Relaxed structures: LaSi on Ga2AsSb(110)

The contact is strained to fit the semiconductor's face, in one or more orientations, and the learned potential PET-MAD chose the terminations. DFT then relaxed each cell, with the semiconductor's middle held.

A periodic cell with two interfaces (As12Ga24La23Sb14Si16), relaxed in r2SCAN:
89
Lattice="4.1757 5.9053 0 -4.1757 5.9053 0 -2.1055 -1.1698 46.8033" pbc="T T T"
Ga 0 5.803 1.044
Sb -2.088 7.381 1.044
Sb 2.088 7.381 1.044
Ga 0 11.708 1.044
Ga -2.088 3.055 3.132
As 0 4.429 3.132
Ga -2.088 8.96 3.132
As 0 10.334 3.132
Ga -4.176 5.803 5.22
Ga 0 5.803 5.22
Sb -2.088 7.381 5.22
Sb 2.088 7.381 5.22
As -0.001 10.271 7.22
Ga -2.059 3.044 7.306
As -0.001 4.441 7.33
Ga -2.12 8.948 7.306
Ga -4.18 5.77 9.196
Sb -2.057 7.366 9.399
Sb 2.05 7.366 9.398
Ga -0.003 5.707 9.501
As -0.003 10.393 11.359
Ga -2.183 3.21 11.477
Ga -2 9.115 11.476
As -0.001 4.588 11.71
La -0.006 1.352 12.072
Sb -1.766 7.747 13.832
Sb 1.764 7.75 13.838
La -2.079 4.789 14.818
La 2.011 4.783 14.807
La -0.016 1.905 16.151
La -0.014 7.808 16.407
Si -4.206 4.895 17.233
Si -0.026 4.868 17.267
Si -2.08 3.585 17.808
Si 2.039 3.585 17.805
La -2.129 6.481 19.101
La 2.08 6.482 19.102
La -0.024 9.446 20.243
La -0.023 3.544 20.258
Si -4.2 6.513 21.52
Si -0.024 6.513 21.512
Si -2.116 1.948 22.017
Si -2.106 7.853 22.016
La -2.114 4.912 23.261
La 2.066 4.912 23.261
La -0.023 1.962 24.457
La -0.023 7.865 24.457
Si -4.199 4.902 25.708
Si -0.023 4.902 25.707
Si -2.111 3.552 26.216
Si -2.111 9.457 26.216
La -2.11 0.584 27.496
La -2.111 6.49 27.496
La -4.2 3.551 28.659
La -0.024 3.552 28.658
Si -4.198 6.53 29.929
Si -0.022 6.531 29.929
Si -2.111 1.983 30.449
Si -2.11 7.888 30.449
La -2.111 4.933 31.659
La 2.064 4.933 31.659
La -0.023 1.942 32.864
La -0.023 7.848 32.864
Sb -4.199 5.063 34.313
Sb -0.023 5.063 34.313
Ga -2.111 3.241 34.534
Ga -2.111 9.146 34.534
Ga -4.196 2.857 36.324
Ga -0.021 2.857 36.324
La -2.109 0.47 36.603
La -2.109 6.375 36.603
As -2.108 3.444 37.584
As -2.108 9.349 37.584
Sb -4.195 6.357 39.344
Sb -0.019 6.357 39.344
Ga -2.107 4.769 39.685
Ga 2.069 4.769 39.685
Ga -0.018 1.885 41.584
As -2.106 3.259 41.584
Ga -0.018 7.791 41.584
As -2.106 9.165 41.584
Ga -2.106 4.633 43.672
Ga 2.07 4.633 43.672
Sb -4.193 6.212 43.672
Sb -0.018 6.212 43.672
Ga -4.193 1.885 45.759
Ga -0.018 1.885 45.759
As -2.106 3.259 45.759
As -2.106 9.165 45.759

A periodic cell with two interfaces (As12Ga23La18Sb12Si13), relaxed in r2SCAN:
78
Lattice="0 5.9053 0 -8.3514 0 0 -2.4577 0.8035 40.5649" pbc="T T T"
Sb -6.264 1.476 1.044
Sb -2.088 1.476 1.044
Ga -8.351 5.803 1.044
Ga -4.176 5.803 1.044
Ga -6.264 3.055 3.132
Ga -2.088 3.055 3.132
As -8.351 4.429 3.132
As -4.176 4.429 3.132
Sb -6.264 1.476 5.22
Sb -2.088 1.476 5.22
Ga -8.351 5.803 5.22
Ga -4.176 5.803 5.22
Ga -6.317 3.103 7.229
As -4.184 4.463 7.261
As -8.461 4.442 7.368
Ga -2.172 2.893 7.538
Ga -3.318 0.585 8.58
Sb -5.556 1.78 9.404
Ga -0.958 6.003 9.47
La -6.396 4.766 9.983
Ga -2.054 2.61 10.452
Sb -3.206 5.15 11.14
As -8.162 3.181 11.83
La -4.63 2.072 12.53
La -8.916 0.417 12.623
Si -1.864 3.375 13.115
As -5.897 5.242 13.14
La -7.715 3.489 14.919
La -3.536 5.035 14.93
Si -2.255 1.965 14.977
Si -6.51 0.656 15.1
La -8.89 0.435 17.025
La -4.658 2.099 17.032
Si -1.763 3.401 17.031
Si -5.937 5.043 17.008
Si -6.439 0.469 19.038
La -7.686 3.401 19.01
La -3.498 5.032 19.025
Si -2.246 2.069 19.071
La -4.661 2.061 21.045
Si -5.915 4.957 21.038
La -8.828 0.488 21.102
Si -1.72 3.487 21.072
Si -6.407 0.465 23.038
Si -2.288 2.096 23.059
La -3.538 5.046 23.109
La -7.661 3.423 23.169
La -8.827 6.365 24.971
La -4.716 2.125 25.092
Si -1.753 3.594 25.114
Si -5.918 5.011 25.187
Ga -6.672 0.634 27.065
Sb -2.189 1.916 27.094
La -3.673 4.919 27.528
La -7.846 3.581 27.691
Sb -5.055 2.093 28.614
Ga -7.49 0.995 29.576
As -10.154 4.764 29.94
La -2.251 1.82 30.399
Ga -7.943 3.484 30.95
As -6.265 5.355 31.151
Ga -3.704 4.816 31.63
Sb -4.527 2.537 33.056
Sb -8.769 2.199 33.216
Ga -6.588 0.719 33.256
Ga -2.704 6.516 33.301
Ga -8.721 3.859 35.345
Ga -4.546 3.859 35.345
As -6.633 5.233 35.345
As -2.458 5.233 35.345
Sb -8.721 2.28 37.433
Sb -4.546 2.28 37.433
Ga -6.633 6.606 37.433
Ga -2.458 6.606 37.433
Ga -8.721 3.859 39.521
Ga -4.546 3.859 39.521
As -6.633 5.233 39.521
As -2.458 5.233 39.521
